Relaxed crystal structures

Li4VF7 (F-43m), relaxed in r2SCAN+U:
{"group": "F-43m", "cell": {"a": 8.28}, "sites": [["Li", "16e", 0.374, 0.374, 0.374], ["V", "4a", 0, 0, 0], ["F", "4c", 0.25, 0.25, 0.25], ["F", "24f", 0.237, 0, 0]]}

ThVF6 (Fm-3m), relaxed in r2SCAN+U:
{"group": "Fm-3m", "cell": {"a": 8.623}, "sites": [["V", "4a", 0, 0, 0], ["Th", "4b", 0.5, 0.5, 0.5], ["F", "24e", 0.2407, 0, 0]]}

PaVF6 (Fm-3m), relaxed in r2SCAN+U:
{"group": "Fm-3m", "cell": {"a": 8.547}, "sites": [["V", "4a", 0, 0, 0], ["Pa", "4b", 0.5, 0.5, 0.5], ["F", "24e", 0.2424, 0, 0]]}

In4VF7 (Cm), relaxed in r2SCAN+U:
{"group": "Cm", "cell": {"a": 8.113, "b": 7.529, "c": 7.864, "beta": 107.44}, "sites": [["In", "2a", 0, 0, 0], ["In", "2a", 0.1619, 0, 0.6771], ["In", "4b", 0.3175, 0.2617, 0.2375], ["V", "2a", 0.5931, 0, 0.5762], ["F", "2a", 0.3431, 0, 0.4161], ["F", "2a", 0.8372, 0, 0.7227], ["F", "2a", 0.9431, 0, 0.413], ["F", "4b", 0.0443, 0.3126, 0.7079], ["F", "4b", 0.1258, 0.3208, 0.4025]]}

ScIn4F7 (F-43m), relaxed in r2SCAN+U:
{"group": "F-43m", "cell": {"a": 10.399}, "sites": [["In", "16e", 0.385, 0.385, 0.385], ["Sc", "4a", 0, 0, 0], ["F", "4c", 0.25, 0.25, 0.25], ["F", "24f", 0.1955, 0, 0]]}

ThV2F8 (P422), relaxed in r2SCAN+U:
{"group": "P422", "cell": {"a": 6.517, "c": 5.101}, "sites": [["Th", "1a", 0, 0, 0], ["V", "2f", 0.5, 0, 0.5], ["F", "8p", 0.2814, 0.0935, 0.2552]]}

UVF6 (R-3), relaxed in r2SCAN+U:
{"group": "R-3", "cell": {"a": 5.36, "c": 15.322}, "sites": [["V", "3a", 0, 0, 0], ["U", "3b", 0, 0, 0.5], ["F", "18f", 0.2933, 0.3201, 0.0805]]}

In3VF6 (P1), relaxed in r2SCAN+U:
{"group": "P1", "cell": {"a": 5.764, "b": 5.855, "c": 6.613, "alpha": 72.18, "beta": 69.74, "gamma": 60.61}, "sites": [["In", "1a", 0, 0, 0], ["In", "1a", 0.1956, 0.2422, 0.3078], ["In", "1a", 0.7328, 0.731, 0.7645], ["V", "1a", 0.4668, 0.4434, 0.5665], ["F", "1a", 0.1736, 0.3079, 0.6808], ["F", "1a", 0.202, 0.7781, 0.661], ["F", "1a", 0.3529, 0.5571, 0.3], ["F", "1a", 0.5846, 0.3147, 0.8335], ["F", "1a", 0.7201, 0.1051, 0.4768], ["F", "1a", 0.7549, 0.5811, 0.4527]]}

Sc2VF9 (Cmmm), relaxed in r2SCAN+U:
{"group": "Cmmm", "cell": {"a": 7.795, "b": 13.243, "c": 3.984}, "sites": [["V", "2b", 0.5, 0, 0], ["Sc", "4e", 0.25, 0.25, 0], ["F", "2c", 0.5, 0, 0.5], ["F", "4f", 0.25, 0.25, 0.5], ["F", "4i", 0, 0.2106, 0], ["F", "8p", 0.3259, 0.1041, 0]]}
